Relaxed structures from a DFT study of Ti substituting for Al at the Σ5 (310)[001] symmetric tilt grain boundary in L12 Al3Sc

They can include metastable forms and reference structures, such as a clean host or a free molecule. Learned potentials proposed many of the starting structures, and made any amorphous part.

A periodic cell (Al131Sc44Ti, net moment 1.4 μB), relaxed in r2SCAN with the first 24 atoms held:
176
Lattice="8.1732 0 0 4.0866 12.923 0 0 0 29.1493" pbc="T T T"
Al 3.065 8.679 0.652
Al 7.152 8.679 0.652
Al 3.065 2.18 0.864
Al 7.152 2.18 0.864
Al 1.022 0.281 1.239
Al 5.108 0.281 1.239
Al 5.108 6.674 1.205
Al 9.195 6.674 1.205
Al 3.065 4.714 1.862
Al 7.152 4.714 1.862
Sc 7.152 11.267 1.947
Sc 11.238 11.267 1.947
Al 3.065 8.885 27.265
Al 7.152 8.885 27.265
Al 3.065 2.257 27.366
Al 7.152 2.257 27.366
Sc 5.108 10.694 28.375
Sc 9.195 10.694 28.375
Al 7.152 12.734 28.604
Al 11.238 12.734 28.604
Sc 5.108 3.984 28.725
Sc 9.195 3.984 28.725
Al 3.065 6.12 28.768
Al 7.152 6.12 28.768
Al 5.108 9.31 2.432
Al 9.194 9.31 2.432
Al 1.022 2.919 2.501
Al 5.109 2.919 2.501
Sc 3.066 7.356 3.216
Sc 7.152 7.356 3.216
Al 3.065 0.918 3.251
Al 7.153 0.918 3.251
Al 5.108 5.428 3.848
Al 9.195 5.428 3.849
Al 5.107 11.904 3.848
Al 9.194 11.901 3.848
Sc 3.067 3.516 4.53
Sc 7.151 3.516 4.53
Al 7.152 9.943 4.488
Al 11.237 9.943 4.488
Al 1.022 1.56 5.145
Al 5.108 1.56 5.144
Al 5.108 8.01 5.148
Al 9.195 8.009 5.148
Al 3.064 6.077 5.812
Al 7.151 6.077 5.812
Sc 7.151 12.536 5.78
Sc 11.236 12.536 5.78
Al 5.107 10.588 6.432
Al 9.194 10.586 6.432
Al 5.108 4.147 6.463
Al 9.194 4.146 6.46
Al 3.062 2.196 7.095
Al 7.152 2.196 7.095
Sc 3.064 8.645 7.113
Sc 7.151 8.645 7.114
Al 1.02 0.257 7.715
Al 5.107 0.257 7.721
Al 9.194 6.711 7.749
Al 5.107 6.713 7.752
Sc 3.063 4.777 8.408
Sc 7.15 4.777 8.408
Al 7.149 11.233 8.36
Al 11.237 11.233 8.36
Al 1.02 2.832 9.038
Al 5.107 9.273 9.049
Al 9.193 9.28 9.045
Al 5.106 2.839 9.06
Sc 7.149 0.878 9.65
Sc 3.063 0.877 9.65
Al 3.063 7.341 9.762
Al 7.152 7.341 9.762
Al 5.106 11.888 10.289
Al 9.193 11.887 10.291
Al 9.192 5.438 10.371
Al 5.106 5.454 10.369
Sc 7.152 9.95 10.907
Sc 11.235 9.95 10.906
Al 3.056 3.424 10.99
Al 7.157 3.425 10.991
Al 1.02 1.5 11.61
Al 5.107 1.504 11.628
Al 5.107 8.051 11.773
Al 9.193 8.051 11.789
Al 7.151 12.476 12.309
Al 11.236 12.476 12.309
Sc 3.05 5.985 12.416
Sc 7.164 5.987 12.415
Al 5.107 4.008 12.663
Al 9.193 3.996 12.681
Al 5.107 10.664 12.783
Al 9.194 10.674 12.78
Sc 3.059 2.227 13.777
Sc 7.154 2.229 13.78
Al 1.02 0.195 14.017
Al 5.107 0.199 14.018
Al 9.195 6.829 14.204
Al 5.108 6.852 14.208
Sc 3.064 8.987 14.161
Sc 7.152 8.987 14.159
Al 5.102 4.297 15.198
Ti 9.201 4.309 15.24
Al 5.107 10.763 15.443
Al 9.195 10.774 15.44
Al 3.045 6.259 15.771
Al 7.173 6.253 15.769
Al 7.155 12.651 15.818
Al 11.237 12.65 15.82
Al 5.109 8.231 16.448
Al 9.198 8.241 16.432
Sc 1.022 1.672 16.511
Sc 5.109 1.673 16.514
Al 3.052 3.633 17.033
Al 7.166 3.634 17.026
Al 7.151 10.038 17.086
Al 11.238 10.037 17.086
Sc 5.109 5.594 17.815
Sc 9.195 5.591 17.82
Al 5.108 12.022 17.835
Al 9.195 12.025 17.838
Al 3.07 1.039 18.429
Al 7.148 1.04 18.429
Al 3.072 7.515 18.424
Al 7.145 7.516 18.423
Al 1.022 2.986 19.081
Al 5.11 2.993 19.062
Sc 5.108 9.424 19.119
Sc 9.195 9.425 19.118
Al 3.071 4.918 19.731
Al 7.146 4.919 19.731
Al 7.152 11.373 19.73
Al 11.237 11.373 19.73
Sc 1.023 0.39 20.369
Sc 5.11 0.395 20.369
Al 5.109 6.856 20.396
Al 9.195 6.858 20.403
Al 3.064 2.335 21.021
Al 7.152 2.334 21.022
Al 3.064 8.785 21.051
Al 7.153 8.785 21.052
Sc 5.109 4.277 21.689
Sc 9.195 4.277 21.693
Al 5.109 10.73 21.691
Al 9.196 10.729 21.69
Al 3.064 6.213 22.326
Al 7.153 6.213 22.325
Al 7.152 12.664 22.313
Al 11.239 12.664 22.313
Al 5.109 1.687 22.95
Al 1.022 1.686 22.951
Sc 5.109 8.144 23
Sc 9.196 8.146 23.004
Al 3.066 3.635 23.623
Al 7.152 3.635 23.624
Al 7.153 10.084 23.645
Al 11.239 10.084 23.645
Al 5.109 5.571 24.324
Al 9.195 5.571 24.324
Sc 5.109 12.036 24.255
Sc 9.196 12.036 24.255
Al 3.066 1.029 24.881
Al 7.153 1.029 24.881
Al 3.067 7.461 24.943
Al 7.154 7.461 24.943
Sc 1.022 2.97 25.49
Sc 5.109 2.969 25.491
Al 5.108 9.488 25.593
Al 9.195 9.489 25.593
Al 7.151 11.405 26.228
Al 11.238 11.404 26.228
Al 3.065 4.864 26.342
Al 7.153 4.864 26.343
Al 1.022 0.448 26.899
Al 5.108 0.449 26.899
Sc 5.108 6.903 26.946
Sc 9.195 6.902 26.945

A periodic cell (Al131Sc44Ti, net moment 1.6 μB), relaxed in r2SCAN with the first 24 atoms held:
176
Lattice="8.1732 0 0 4.0866 12.923 0 0 0 29.1493" pbc="T T T"
Al 3.065 8.679 0.652
Al 7.152 8.679 0.652
Al 3.065 2.18 0.864
Al 7.152 2.18 0.864
Al 1.022 0.281 1.239
Al 5.108 0.281 1.239
Al 5.108 6.674 1.205
Al 9.195 6.674 1.205
Al 3.065 4.714 1.862
Al 7.152 4.714 1.862
Sc 7.152 11.267 1.947
Sc 11.238 11.267 1.947
Al 3.065 8.885 27.265
Al 7.152 8.885 27.265
Al 3.065 2.257 27.366
Al 7.152 2.257 27.366
Sc 5.108 10.694 28.375
Sc 9.195 10.694 28.375
Al 7.152 12.734 28.604
Al 11.238 12.734 28.604
Sc 5.108 3.984 28.725
Sc 9.195 3.984 28.725
Al 3.065 6.12 28.768
Al 7.152 6.12 28.768
Al 5.108 9.308 2.429
Al 9.195 9.309 2.432
Al 1.022 2.917 2.501
Al 5.109 2.917 2.502
Sc 3.064 7.351 3.216
Sc 7.152 7.35 3.216
Al 3.066 0.917 3.253
Al 7.151 0.917 3.253
Al 5.107 11.9 3.848
Al 9.194 11.903 3.847
Al 5.108 5.422 3.851
Al 9.194 5.421 3.851
Sc 3.064 3.51 4.535
Sc 7.153 3.51 4.535
Al 7.149 9.94 4.484
Al 11.238 9.94 4.484
Al 5.107 1.557 5.149
Al 5.107 8.003 5.143
Al 9.194 8.003 5.145
Al 1.021 1.556 5.152
Al 3.062 6.067 5.816
Al 7.152 6.067 5.816
Sc 7.15 12.534 5.781
Sc 11.236 12.534 5.781
Al 5.107 10.583 6.426
Al 9.194 10.584 6.427
Al 5.107 4.136 6.47
Al 9.194 4.136 6.473
Al 3.066 2.189 7.107
Al 7.147 2.189 7.107
Sc 3.063 8.637 7.101
Sc 7.149 8.637 7.1
Al 1.019 0.252 7.722
Al 5.106 0.254 7.725
Al 5.106 6.703 7.743
Al 9.194 6.702 7.749
Sc 3.063 4.764 8.427
Sc 7.148 4.764 8.428
Al 7.147 11.225 8.352
Al 11.237 11.226 8.353
Al 5.106 9.268 9.027
Al 9.192 9.271 9.031
Al 1.019 2.819 9.078
Al 5.105 2.823 9.069
Sc 3.066 0.866 9.659
Sc 7.145 0.866 9.66
Al 3.064 7.337 9.747
Al 7.147 7.337 9.747
Al 5.105 11.876 10.282
Al 9.192 11.883 10.309
Al 5.104 5.441 10.371
Al 9.191 5.445 10.366
Sc 7.152 9.936 10.886
Sc 11.232 9.935 10.886
Al 3.058 3.401 11.016
Al 7.153 3.402 11.017
Al 1.02 1.442 11.71
Al 5.107 1.478 11.652
Al 9.191 8.042 11.757
Al 5.106 8.063 11.781
Al 7.13 12.456 12.335
Al 11.256 12.456 12.34
Sc 3.057 5.992 12.38
Sc 7.155 5.991 12.38
Al 5.105 4.006 12.686
Al 9.193 3.983 12.676
Al 9.193 10.647 12.774
Al 5.106 10.657 12.753
Sc 3.073 2.21 13.812
Sc 7.139 2.208 13.812
Al 5.103 0.15 14.047
Sc 3.072 8.954 14.145
Sc 7.139 8.956 14.144
Ti 1.026 0.071 14.183
Al 5.107 6.803 14.183
Al 9.193 6.834 14.191
Al 5.11 4.268 15.22
Al 9.196 4.283 15.204
Al 9.191 10.717 15.431
Al 5.105 10.666 15.498
Al 3.062 6.275 15.777
Al 7.154 6.275 15.776
Al 7.17 12.643 15.885
Al 11.221 12.643 15.878
Al 5.108 8.205 16.431
Al 9.194 8.202 16.45
Sc 1.022 1.734 16.54
Sc 5.111 1.707 16.538
Al 3.079 3.654 17.017
Al 7.139 3.655 17.019
Al 7.188 10.017 17.097
Al 11.198 10.016 17.096
Sc 5.109 5.599 17.793
Sc 9.196 5.575 17.799
Al 9.195 12.026 17.824
Al 5.109 12.055 17.803
Al 3.079 1.046 18.438
Al 7.14 1.046 18.439
Al 3.06 7.513 18.431
Al 7.157 7.514 18.431
Al 1.023 3.004 19.087
Al 5.11 2.999 19.08
Sc 5.107 9.441 19.093
Sc 9.195 9.422 19.128
Al 3.067 4.928 19.73
Al 7.15 4.928 19.73
Al 7.158 11.379 19.734
Al 11.23 11.379 19.735
Sc 1.023 0.395 20.359
Sc 5.109 0.393 20.375
Al 5.109 6.867 20.392
Al 9.196 6.859 20.397
Al 3.065 2.345 21.02
Al 7.152 2.345 21.019
Al 3.068 8.79 21.048
Al 7.15 8.79 21.049
Sc 5.109 4.285 21.69
Sc 9.196 4.288 21.692
Al 5.109 10.733 21.68
Al 9.195 10.734 21.692
Al 3.067 6.22 22.322
Al 7.151 6.221 22.322
Al 7.152 12.667 22.312
Al 11.24 12.667 22.311
Al 1.022 1.691 22.948
Al 5.108 1.692 22.951
Sc 9.196 8.149 23.002
Sc 5.109 8.152 22.999
Al 3.066 3.641 23.624
Al 7.152 3.641 23.623
Al 7.153 10.088 23.644
Al 11.239 10.088 23.644
Al 5.108 5.575 24.321
Al 9.195 5.575 24.323
Sc 5.109 12.039 24.251
Sc 9.195 12.04 24.255
Al 3.066 1.033 24.879
Al 7.153 1.033 24.878
Al 3.067 7.466 24.941
Al 7.153 7.466 24.941
Sc 1.022 2.973 25.489
Sc 5.108 2.973 25.489
Al 5.108 9.491 25.592
Al 9.195 9.491 25.592
Al 7.151 11.406 26.228
Al 11.238 11.406 26.228
Al 3.066 4.865 26.343
Al 7.152 4.865 26.342
Al 5.109 0.449 26.898
Al 1.021 0.45 26.899
Sc 5.108 6.903 26.945
Sc 9.195 6.903 26.945

A slab (Al131Sc44Ti), relaxed in r2SCAN with the first 24 atoms held:
176
Lattice="8.1732 0 0 4.0866 12.923 0 0 0 42.1" pbc="T T F"
Al 3.065 2.261 19.645
Al 7.152 2.261 19.645
Al 3.065 8.894 19.55
Al 7.152 8.894 19.55
Sc 5.108 10.706 20.662
Sc 9.195 10.706 20.662
Al 7.152 12.741 20.888
Al 11.238 12.741 20.888
Sc 5.108 3.992 20.997
Sc 9.195 3.992 20.997
Al 3.065 6.126 21.046
Al 7.152 6.126 21.046
Al 3.065 8.679 22.084
Al 7.152 8.679 22.084
Al 3.065 2.187 22.296
Al 7.152 2.187 22.296
Al 5.108 6.667 22.637
Al 9.195 6.667 22.637
Al 1.022 0.276 22.675
Al 5.108 0.276 22.675
Al 3.065 4.716 23.289
Al 7.152 4.716 23.289
Sc 7.152 11.261 23.374
Sc 11.238 11.261 23.374
Al 5.122 6.723 6.502
Al 9.182 6.725 6.502
Sc 3.063 8.905 6.647
Sc 7.151 8.96 6.597
Al 5.122 4.29 7.485
Al 9.174 4.292 7.487
Al 5.087 10.769 7.606
Al 9.217 10.769 7.605
Al 7.151 12.461 8.025
Al 3.066 6.339 8.179
Al 7.152 6.344 8.191
Al 11.237 12.495 8.152
Sc 1.019 1.65 8.602
Sc 5.113 1.651 8.603
Al 5.092 8.244 8.778
Al 9.205 8.246 8.775
Al 3.064 3.627 9.277
Al 7.15 3.641 9.302
Al 7.153 10.032 9.388
Ti 11.237 10.017 9.392
Al 5.06 11.964 10.036
Al 9.242 11.966 10.035
Sc 5.114 5.587 10.136
Sc 9.189 5.589 10.137
Al 3.065 0.996 10.586
Al 7.151 1.031 10.609
Al 3.066 7.541 10.738
Al 7.152 7.505 10.735
Al 1.024 2.967 11.292
Al 5.106 2.967 11.292
Sc 5.132 9.416 11.463
Sc 9.172 9.416 11.462
Al 11.239 11.357 11.942
Al 3.065 4.887 12.008
Al 7.153 4.883 12.011
Al 7.153 11.399 11.976
Sc 1.026 0.394 12.607
Sc 5.103 0.395 12.606
Al 5.103 6.836 12.701
Al 9.202 6.836 12.702
Al 3.065 2.326 13.26
Al 7.152 2.327 13.255
Al 3.064 8.791 13.366
Al 7.151 8.788 13.366
Sc 5.108 4.258 13.965
Sc 9.196 4.259 13.966
Al 5.096 10.743 13.969
Al 9.208 10.745 13.969
Al 3.065 6.199 14.626
Al 7.152 6.2 14.623
Al 7.152 12.674 14.569
Al 11.239 12.668 14.562
Al 1.025 1.683 15.21
Al 5.105 1.683 15.21
Sc 5.108 8.146 15.292
Sc 9.196 8.146 15.292
Al 3.065 3.631 15.9
Al 7.152 3.628 15.897
Al 7.152 10.088 15.929
Al 11.238 10.088 15.931
Sc 5.108 12.041 16.526
Sc 9.196 12.041 16.526
Al 5.11 5.566 16.607
Al 9.193 5.566 16.607
Al 3.064 1.033 17.149
Al 7.151 1.034 17.148
Al 3.065 7.459 17.229
Al 7.151 7.46 17.229
Sc 1.022 2.966 17.766
Sc 5.109 2.966 17.765
Al 5.11 9.496 17.876
Al 9.194 9.496 17.876
Al 7.152 11.413 18.507
Al 11.239 11.412 18.506
Al 3.066 4.865 18.623
Al 7.153 4.867 18.62
Al 1.021 0.452 19.175
Al 5.11 0.452 19.176
Sc 5.108 6.91 19.226
Sc 9.196 6.909 19.225
Al 1.021 2.923 23.93
Al 5.107 2.923 23.93
Al 5.109 9.308 23.863
Al 9.196 9.308 23.864
Sc 3.065 7.354 24.644
Sc 7.151 7.354 24.644
Al 3.064 0.916 24.686
Al 7.151 0.915 24.686
Al 5.108 5.429 25.287
Al 9.194 5.429 25.287
Al 5.109 11.904 25.281
Al 9.196 11.904 25.281
Al 7.152 9.945 25.919
Al 11.239 9.946 25.92
Sc 3.063 3.516 25.959
Sc 7.15 3.516 25.958
Al 1.021 1.565 26.587
Al 5.107 1.565 26.587
Al 5.108 8.012 26.576
Al 9.195 8.012 26.576
Al 3.063 6.079 27.248
Al 7.15 6.079 27.248
Sc 7.152 12.541 27.221
Sc 11.239 12.541 27.222
Al 5.107 4.146 27.904
Al 9.193 4.146 27.904
Al 5.108 10.597 27.869
Al 9.194 10.597 27.869
Al 3.064 2.208 28.545
Al 7.15 2.208 28.545
Sc 3.065 8.654 28.533
Sc 7.151 8.654 28.533
Al 1.022 0.276 29.17
Al 5.109 0.277 29.17
Al 5.108 6.727 29.181
Al 9.194 6.727 29.181
Al 7.152 11.25 29.813
Al 11.238 11.25 29.813
Sc 3.064 4.791 29.867
Sc 7.151 4.791 29.867
Al 1.022 2.849 30.499
Al 5.109 2.849 30.499
Al 5.108 9.301 30.47
Al 9.194 9.301 30.47
Sc 3.065 0.907 31.115
Sc 7.152 0.907 31.115
Al 3.064 7.376 31.182
Al 7.151 7.376 31.182
Al 5.109 11.906 31.744
Al 9.195 11.906 31.744
Al 5.108 5.422 31.835
Al 9.195 5.422 31.834
Sc 7.152 9.973 32.37
Sc 11.239 9.973 32.37
Al 3.064 3.471 32.479
Al 7.15 3.471 32.479
Al 1.022 1.52 33.118
Al 5.108 1.52 33.118
Al 5.107 8.034 33.09
Al 9.193 8.034 33.09
Sc 3.064 6.075 33.779
Sc 7.151 6.075 33.78
Al 7.151 12.476 33.858
Al 11.238 12.476 33.858
Al 5.108 4.101 34.297
Al 9.194 4.101 34.297
Al 5.11 10.724 34.255
Al 9.197 10.724 34.255
Sc 3.064 2.187 35.085
Sc 7.151 2.187 35.085
Al 1.02 0.212 35.594
Al 5.106 0.212 35.594

A slab (Al131Sc44Ti), relaxed in r2SCAN with the first 24 atoms held:
176
Lattice="8.1732 0 0 4.0866 12.923 0 0 0 42.1" pbc="T T F"
Al 3.065 2.261 19.645
Al 7.152 2.261 19.645
Al 3.065 8.894 19.55
Al 7.152 8.894 19.55
Sc 5.108 10.706 20.662
Sc 9.195 10.706 20.662
Al 7.152 12.741 20.888
Al 11.238 12.741 20.888
Sc 5.108 3.992 20.997
Sc 9.195 3.992 20.997
Al 3.065 6.126 21.046
Al 7.152 6.126 21.046
Al 3.065 8.679 22.084
Al 7.152 8.679 22.084
Al 3.065 2.187 22.296
Al 7.152 2.187 22.296
Al 5.108 6.667 22.637
Al 9.195 6.667 22.637
Al 1.022 0.276 22.675
Al 5.108 0.276 22.675
Al 3.065 4.716 23.289
Al 7.152 4.716 23.289
Sc 7.152 11.261 23.374
Sc 11.238 11.261 23.374
Al 5.107 6.719 6.472
Al 9.198 6.653 6.495
Sc 3.03 8.891 6.614
Sc 7.187 8.883 6.612
Al 9.196 4.243 7.491
Al 5.107 4.29 7.485
Al 5.115 10.795 7.569
Ti 9.192 10.764 7.765
Al 7.179 12.51 8.119
Al 11.215 12.503 8.115
Al 3.079 6.284 8.163
Al 7.141 6.282 8.16
Sc 1.022 1.621 8.633
Sc 5.112 1.644 8.652
Al 9.197 8.238 8.736
Al 5.106 8.222 8.754
Al 3.056 3.629 9.301
Al 7.161 3.63 9.298
Al 7.158 10.038 9.402
Al 11.235 10.038 9.399
Al 5.108 11.994 10.049
Sc 5.11 5.579 10.146
Sc 9.197 5.624 10.125
Al 9.197 12.011 10.083
Al 3.06 1.038 10.632
Al 7.16 1.036 10.633
Al 3.074 7.519 10.731
Al 7.147 7.519 10.733
Al 1.024 2.973 11.295
Al 5.111 2.972 11.308
Sc 5.11 9.43 11.428
Sc 9.197 9.431 11.422
Al 3.06 4.893 12.011
Al 7.16 4.894 12.012
Al 7.15 11.374 12.009
Al 11.243 11.372 12.009
Sc 1.023 0.392 12.63
Sc 5.11 0.384 12.61
Al 9.197 6.848 12.698
Al 5.11 6.851 12.698
Al 3.065 2.329 13.266
Al 7.155 2.329 13.267
Al 3.066 8.79 13.351
Al 7.152 8.791 13.351
Sc 5.11 4.265 13.963
Sc 9.196 4.257 13.966
Al 5.11 10.731 13.967
Al 9.197 10.732 13.975
Al 3.065 6.202 14.62
Al 7.154 6.203 14.62
Al 7.155 12.666 14.576
Al 11.238 12.667 14.576
Al 1.023 1.684 15.217
Al 5.109 1.68 15.213
Sc 5.11 8.146 15.29
Sc 9.196 8.144 15.29
Al 3.066 3.633 15.899
Al 7.153 3.633 15.899
Al 7.154 10.086 15.927
Al 11.238 10.086 15.928
Sc 5.11 12.039 16.525
Sc 9.196 12.039 16.535
Al 5.109 5.568 16.605
Al 9.196 5.567 16.607
Al 3.065 1.032 17.154
Al 7.152 1.032 17.154
Al 3.065 7.461 17.227
Al 7.152 7.461 17.227
Sc 1.023 2.966 17.765
Sc 5.109 2.968 17.764
Al 5.109 9.494 17.876
Al 9.196 9.493 17.877
Al 7.152 11.412 18.508
Al 11.24 11.412 18.508
Al 3.067 4.865 18.621
Al 7.153 4.865 18.622
Al 1.022 0.452 19.177
Al 5.109 0.453 19.177
Sc 5.108 6.909 19.225
Sc 9.196 6.909 19.225
Al 1.021 2.923 23.929
Al 5.107 2.923 23.929
Al 5.109 9.308 23.863
Al 9.196 9.308 23.863
Sc 3.065 7.354 24.644
Sc 7.151 7.354 24.644
Al 3.065 0.916 24.686
Al 7.15 0.916 24.686
Al 5.108 5.43 25.287
Al 9.194 5.429 25.288
Al 5.109 11.904 25.281
Al 9.196 11.904 25.281
Al 7.152 9.946 25.919
Al 11.239 9.946 25.919
Sc 3.063 3.516 25.958
Sc 7.15 3.516 25.958
Al 1.021 1.565 26.587
Al 5.107 1.565 26.587
Al 5.108 8.012 26.576
Al 9.195 8.012 26.576
Al 3.063 6.079 27.248
Al 7.15 6.079 27.248
Sc 7.152 12.541 27.221
Sc 11.239 12.541 27.222
Al 5.107 4.146 27.904
Al 9.194 4.146 27.904
Al 5.108 10.597 27.869
Al 9.194 10.597 27.869
Al 3.064 2.208 28.545
Al 7.15 2.208 28.545
Sc 3.065 8.655 28.533
Sc 7.152 8.655 28.533
Al 1.022 0.277 29.17
Al 5.109 0.277 29.17
Al 5.108 6.727 29.181
Al 9.194 6.727 29.181
Al 7.152 11.25 29.813
Al 11.239 11.25 29.813
Sc 3.064 4.791 29.867
Sc 7.151 4.791 29.867
Al 1.022 2.85 30.499
Al 5.109 2.85 30.499
Al 5.108 9.301 30.47
Al 9.194 9.301 30.47
Sc 3.065 0.907 31.115
Sc 7.152 0.907 31.115
Al 3.064 7.376 31.182
Al 7.151 7.376 31.182
Al 5.109 11.907 31.744
Al 9.195 11.907 31.744
Al 5.108 5.422 31.835
Al 9.195 5.422 31.835
Sc 7.152 9.973 32.37
Sc 11.239 9.973 32.37
Al 3.064 3.471 32.479
Al 7.151 3.471 32.479
Al 1.022 1.52 33.118
Al 5.108 1.52 33.118
Al 5.107 8.034 33.09
Al 9.194 8.034 33.09
Sc 3.064 6.076 33.78
Sc 7.151 6.076 33.78
Al 7.152 12.476 33.858
Al 11.238 12.476 33.858
Al 5.108 4.102 34.297
Al 9.194 4.102 34.297
Al 5.11 10.725 34.255
Al 9.197 10.725 34.255
Sc 3.064 2.188 35.086
Sc 7.151 2.188 35.086
Al 1.02 0.212 35.594
Al 5.106 0.212 35.594

A slab (Al131Sc44Ti), relaxed in r2SCAN with the first 24 atoms held:
176
Lattice="8.1732 0 0 4.0866 12.923 0 0 0 42.1" pbc="T T F"
Al 3.065 2.261 19.645
Al 7.152 2.261 19.645
Al 3.065 8.894 19.55
Al 7.152 8.894 19.55
Sc 5.108 10.706 20.662
Sc 9.195 10.706 20.662
Al 7.152 12.741 20.888
Al 11.238 12.741 20.888
Sc 5.108 3.992 20.997
Sc 9.195 3.992 20.997
Al 3.065 6.126 21.046
Al 7.152 6.126 21.046
Al 3.065 8.679 22.084
Al 7.152 8.679 22.084
Al 3.065 2.187 22.296
Al 7.152 2.187 22.296
Al 5.108 6.667 22.637
Al 9.195 6.667 22.637
Al 1.022 0.276 22.675
Al 5.108 0.276 22.675
Al 3.065 4.716 23.289
Al 7.152 4.716 23.289
Sc 7.152 11.261 23.374
Sc 11.238 11.261 23.374
Al 5.108 6.705 6.501
Al 9.199 6.667 6.468
Sc 3.124 8.914 6.67
Sc 7.094 8.913 6.669
Al 9.195 4.272 7.44
Al 5.108 4.28 7.501
Al 5.111 10.793 7.599
Al 9.197 10.835 7.62
Al 7.12 12.497 8.053
Al 11.273 12.497 8.052
Al 3.058 6.306 8.175
Al 7.161 6.31 8.175
Sc 1.023 1.633 8.631
Sc 5.109 1.615 8.616
Ti 9.197 8.259 8.7
Al 5.107 8.209 8.805
Al 3.071 3.626 9.283
Al 7.145 3.626 9.282
Al 7.168 10.019 9.408
Al 11.226 10.02 9.406
Sc 9.196 5.574 10.133
Al 5.108 11.971 10.063
Al 9.196 11.986 10.064
Sc 5.109 5.587 10.153
Al 3.064 1.014 10.61
Al 7.154 1.014 10.612
Al 3.028 7.528 10.699
Al 7.193 7.529 10.7
Al 1.022 2.963 11.287
Al 5.111 2.961 11.292
Sc 5.109 9.412 11.473
Sc 9.198 9.432 11.465
Al 3.066 4.894 12.012
Al 7.154 4.893 12.011
Al 7.144 11.371 11.99
Al 11.249 11.372 11.989
Sc 1.023 0.384 12.6
Sc 5.109 0.38 12.597
Al 5.11 6.839 12.701
Al 9.197 6.837 12.706
Al 3.066 2.324 13.257
Al 7.152 2.324 13.257
Al 3.067 8.777 13.351
Al 7.151 8.776 13.351
Sc 5.11 4.259 13.96
Sc 9.196 4.252 13.964
Al 5.11 10.736 13.973
Al 9.197 10.737 13.976
Al 3.067 6.193 14.627
Al 7.153 6.194 14.627
Al 7.154 12.67 14.571
Al 11.237 12.67 14.572
Al 1.023 1.679 15.21
Al 5.109 1.68 15.21
Sc 5.11 8.143 15.285
Sc 9.196 8.144 15.292
Al 3.067 3.627 15.896
Al 7.151 3.628 15.896
Al 7.154 10.087 15.926
Al 11.238 10.087 15.926
Sc 5.11 12.04 16.526
Sc 9.196 12.04 16.531
Al 5.109 5.564 16.607
Al 9.196 5.564 16.607
Al 3.066 1.031 17.148
Al 7.152 1.031 17.148
Al 3.067 7.46 17.225
Al 7.151 7.459 17.226
Sc 1.022 2.964 17.762
Sc 5.109 2.964 17.765
Al 5.109 9.493 17.875
Al 9.195 9.494 17.877
Al 7.153 11.412 18.506
Al 11.24 11.412 18.506
Al 3.066 4.864 18.621
Al 7.152 4.864 18.622
Al 1.022 0.451 19.175
Al 5.109 0.453 19.176
Sc 5.109 6.909 19.229
Sc 9.195 6.909 19.224
Al 1.021 2.923 23.929
Al 5.107 2.922 23.93
Al 5.109 9.308 23.863
Al 9.196 9.308 23.864
Sc 3.065 7.353 24.644
Sc 7.152 7.353 24.644
Al 3.064 0.915 24.687
Al 7.15 0.915 24.686
Al 5.108 5.429 25.287
Al 9.194 5.429 25.287
Al 5.109 11.904 25.281
Al 9.196 11.904 25.281
Al 7.152 9.945 25.919
Al 11.239 9.945 25.919
Sc 3.063 3.516 25.959
Sc 7.15 3.515 25.959
Al 1.021 1.564 26.587
Al 5.107 1.565 26.587
Al 5.108 8.012 26.576
Al 9.195 8.012 26.576
Al 3.064 6.079 27.248
Al 7.15 6.079 27.248
Sc 7.152 12.541 27.222
Sc 11.239 12.541 27.222
Al 5.107 4.146 27.904
Al 9.194 4.146 27.904
Al 5.108 10.597 27.869
Al 9.195 10.597 27.869
Al 3.064 2.208 28.545
Al 7.151 2.208 28.545
Sc 3.065 8.655 28.533
Sc 7.151 8.655 28.533
Al 1.022 0.277 29.17
Al 5.109 0.277 29.17
Al 5.108 6.727 29.181
Al 9.194 6.727 29.181
Al 7.152 11.25 29.813
Al 11.239 11.25 29.813
Sc 3.064 4.791 29.867
Sc 7.151 4.791 29.867
Al 1.022 2.85 30.499
Al 5.109 2.85 30.5
Al 5.108 9.301 30.47
Al 9.195 9.301 30.47
Sc 3.065 0.907 31.115
Sc 7.152 0.907 31.115
Al 3.065 7.376 31.182
Al 7.151 7.376 31.182
Al 5.109 11.907 31.744
Al 9.195 11.907 31.744
Al 5.109 5.422 31.835
Al 9.195 5.422 31.835
Sc 7.152 9.974 32.37
Sc 11.239 9.974 32.37
Al 3.064 3.471 32.479
Al 7.151 3.471 32.479
Al 1.022 1.52 33.118
Al 5.108 1.52 33.118
Al 5.107 8.034 33.091
Al 9.194 8.034 33.091
Sc 3.064 6.076 33.78
Sc 7.151 6.076 33.78
Al 7.152 12.476 33.858
Al 11.238 12.476 33.858
Al 5.108 4.102 34.298
Al 9.195 4.102 34.298
Al 5.11 10.725 34.256
Al 9.197 10.725 34.256
Sc 3.064 2.188 35.086
Sc 7.151 2.188 35.086
Al 1.02 0.213 35.594
Al 5.106 0.213 35.594
